Relaxed structures: Si0.53125Ge0.46875/Si0.75Ge0.25 on Si0.25Ge0.75(001)

Each layer is strained to the substrate's lattice, and an alloy is one quasirandom cell.

A superlattice of the two layers (Ge32Si64), relaxed in r2SCAN:
96
Lattice="7.9139 0 0 0 7.9139 0 0 0 32.596" pbc="T T T"
Ge 0.03 3.974 0.693
Si 3.927 3.958 0.66
Ge 0.037 7.894 0.704
Si 3.92 7.91 0.682
Si 2.016 3.955 2.054
Ge 5.897 3.961 2.057
Si 2.01 7.913 2.076
Ge 5.904 7.907 2.068
Si 2.016 1.984 3.385
Si 5.9 1.982 3.43
Si 1.975 5.927 3.386
Si 5.94 5.929 3.44
Ge 0.014 2.006 4.742
Si 0.015 5.907 4.733
Si 3.944 1.98 4.771
Ge 3.942 5.933 4.789
Si 3.927 0.032 6.126
Si 3.929 3.925 6.126
Si 0.029 3.987 6.12
Ge 0.03 7.882 6.12
Si 2.008 0.002 7.49
Ge 5.905 0.002 7.495
Si 1.982 3.956 7.467
Ge 5.932 3.957 7.47
Ge 1.958 1.984 8.854
Ge 5.954 1.986 8.915
Ge 2.022 5.931 8.852
Ge 5.892 5.929 8.914
Si 0.017 1.98 10.26
Ge 3.938 1.987 10.314
Ge 0.017 5.935 10.258
Si 3.938 5.929 10.311
Ge 0.03 0.032 11.65
Ge 0.033 3.927 11.655
Si 3.924 3.988 11.668
Si 3.927 7.884 11.653
Ge 5.908 0 13.033
Si 2.002 3.959 13.042
Ge 5.911 3.958 13.038
Si 2.004 7.913 13.025
Si 2.018 1.971 14.351
Si 5.899 1.978 14.407
Si 1.954 5.944 14.358
Si 5.961 5.937 14.405
Ge 0.018 1.972 15.717
Si 3.94 1.975 15.741
Si 0.012 5.944 15.736
Ge 3.945 5.941 15.728
Si 3.948 0.021 17.091
Si 3.921 3.938 17.07
Si 0.036 3.977 17.067
Si 0.008 7.896 17.099
Si 5.927 0.019 18.408
Ge 5.933 3.937 18.395
Si 1.981 3.961 18.431
Si 1.987 7.911 18.432
Si 2.002 1.977 19.749
Si 5.91 1.958 19.76
Si 1.987 5.938 19.774
Ge 5.927 5.957 19.796
Ge 0 1.968 21.091
Si 3.955 1.996 21.106
Si 0.031 5.943 21.118
Si 3.925 5.919 21.146
Ge 3.954 0.01 22.497
Si 3.932 3.948 22.467
Ge 0.026 3.975 22.487
Ge 0.003 7.893 22.519
Si 2.007 3.931 23.847
Si 1.983 0.025 23.872
Ge 5.906 3.961 23.865
Si 5.931 7.911 23.889
Si 1.982 1.979 25.2
Si 5.933 1.958 25.225
Ge 1.988 5.935 25.208
Si 5.929 5.957 25.233
Si 0.009 1.977 26.54
Si 3.949 1.971 26.543
Si 3.978 5.943 26.571
Si 7.896 5.937 26.569
Si 0.003 0.009 27.893
Si 3.954 0.004 27.889
Si 0.021 3.949 27.876
Si 3.936 3.954 27.861
Si 5.928 0.027 29.215
Ge 5.926 3.928 29.219
Si 1.988 3.959 29.216
Si 1.985 7.911 29.223
Si 2.012 1.977 30.538
Si 5.9 1.95 30.585
Si 1.984 5.936 30.56
Ge 5.93 5.964 30.599
Ge 0.013 1.972 31.884
Si 3.941 1.97 31.933
Si 0.037 5.938 31.915
Si 3.918 5.941 31.943
